Relaxed structures: LiGeBiTe3

In LiGeBiTe3, one Bi atom in 4 was replaced by Sn, Sb or Pb. All runs used one cell of 24 atoms, in which the atoms and the lattice relaxed.

Sn substituting for Bi in LiGeBiTe3 (P3m1), 1 in 4, relaxed in r2SCAN (VASP):
{"group": "P3m1", "cell": {"a": 8.588, "c": 10.736}, "sites": [["Bi", "3d", 0.5005, 0.0009, 0.6651], ["Ge", "1c", "2/3", "1/3", 0.319], ["Ge", "3d", 0.1673, 0.3346, 0.3078], ["Li", "1b", "1/3", "2/3", 0.9966], ["Li", "3d", 0.3342, 0.1671, 0.9939], ["Sn", "1a", 0, 0, 0.6713], ["Te", "1a", 0, 0, 0.1708], ["Te", "1b", "1/3", "2/3", 0.4905], ["Te", "1c", "2/3", "1/3", 0.8473], ["Te", "3d", 0.001, 0.5005, 0.1703], ["Te", "3d", 0.1643, 0.3286, 0.8454], ["Te", "3d", 0.3322, 0.1661, 0.4912]]}

Sn substituting for Bi in LiGeBiTe3 (P3m1), 1 in 4, relaxed in PBEsol (GPAW):
{"group": "P3m1", "cell": {"a": 8.468, "c": 10.522}, "sites": [["Bi", "3d", 0.5004, 0.0009, 0.6654], ["Ge", "1c", "2/3", "1/3", 0.3175], ["Ge", "3d", 0.1671, 0.3343, 0.3106], ["Li", "1b", "1/3", "2/3", 0.0005], ["Li", "3d", 0.3324, 0.1662, 0.0029], ["Sn", "1a", 0, 0, 0.6681], ["Te", "1a", 0, 0, 0.1675], ["Te", "1b", "1/3", "2/3", 0.4839], ["Te", "1c", "2/3", "1/3", 0.8489], ["Te", "3d", 0.0005, 0.5002, 0.1664], ["Te", "3d", 0.1644, 0.3288, 0.8464], ["Te", "3d", 0.3314, 0.1657, 0.4848]]}

Sb substituting for Bi in LiGeBiTe3 (P3m1), 1 in 4, relaxed in r2SCAN (VASP):
{"group": "P3m1", "cell": {"a": 8.617, "c": 10.766}, "sites": [["Bi", "3d", 0.0005, 0.5002, 0.6675], ["Ge", "1c", "2/3", "1/3", 0.3074], ["Ge", "3d", 0.1663, 0.3325, 0.3093], ["Li", "1b", "1/3", "2/3", 0.9873], ["Li", "3d", 0.3328, 0.1664, 0.9945], ["Sb", "1a", 0, 0, 0.6613], ["Te", "1a", 0, 0, 0.1717], ["Te", "1b", "1/3", "2/3", 0.4934], ["Te", "1c", "2/3", "1/3", 0.8479], ["Te", "3d", 0.164, 0.328, 0.8443], ["Te", "3d", 0.3284, 0.1642, 0.4949], ["Te", "3d", 0.5003, 0.0006, 0.172]]}

Sb substituting for Bi in LiGeBiTe3 (P3m1), 1 in 4, relaxed in PBEsol (GPAW):
{"group": "P3m1", "cell": {"a": 8.504, "c": 10.513}, "sites": [["Bi", "3d", 0.5, 0, 0.6656], ["Ge", "1c", "2/3", "1/3", 0.3117], ["Ge", "3d", 0.1665, 0.3329, 0.3108], ["Li", "1b", "1/3", "2/3", 0.0003], ["Li", "3d", 0.3335, 0.1668, 0.0042], ["Sb", "1a", 0, 0, 0.6625], ["Te", "1a", 0, 0, 0.1674], ["Te", "1b", "1/3", "2/3", 0.4852], ["Te", "1c", "2/3", "1/3", 0.8483], ["Te", "3d", 0.163, 0.326, 0.8446], ["Te", "3d", 0.3288, 0.1644, 0.4871], ["Te", "3d", 0.5002, 0.0004, 0.1679]]}

Pb substituting for Bi in LiGeBiTe3 (P3m1), 1 in 4, relaxed in r2SCAN (VASP):
{"group": "P3m1", "cell": {"a": 8.619, "c": 10.717}, "sites": [["Bi", "3d", 0.5002, 0.0003, 0.6653], ["Ge", "1c", "2/3", "1/3", 0.3225], ["Ge", "3d", 0.1679, 0.3359, 0.3066], ["Li", "1b", "1/3", "2/3", 0.9969], ["Li", "3d", 0.3328, 0.1664, 0.9928], ["Pb", "1a", 0, 0, 0.6757], ["Te", "1a", 0, 0, 0.171], ["Te", "1b", "1/3", "2/3", 0.4894], ["Te", "1c", "2/3", "1/3", 0.8465], ["Te", "3d", 0.0014, 0.5007, 0.1701], ["Te", "3d", 0.1697, 0.3394, 0.8503], ["Te", "3d", 0.3389, 0.1694, 0.4865]]}

Pb substituting for Bi in LiGeBiTe3 (P3m1), 1 in 4, relaxed in PBEsol (GPAW):
{"group": "P3m1", "cell": {"a": 8.498, "c": 10.498}, "sites": [["Bi", "3d", 0.5001, 0.0003, 0.6655], ["Ge", "1c", "2/3", "1/3", 0.3176], ["Ge", "3d", 0.1672, 0.3344, 0.3098], ["Li", "1b", "1/3", "2/3", 0.003], ["Li", "3d", 0.3306, 0.1653, 0.001], ["Pb", "1a", 0, 0, 0.6727], ["Te", "1a", 0, 0, 0.1679], ["Te", "1b", "1/3", "2/3", 0.4832], ["Te", "1c", "2/3", "1/3", 0.8486], ["Te", "3d", 0.0004, 0.5002, 0.1659], ["Te", "3d", 0.1699, 0.3397, 0.8513], ["Te", "3d", 0.3362, 0.1681, 0.481]]}
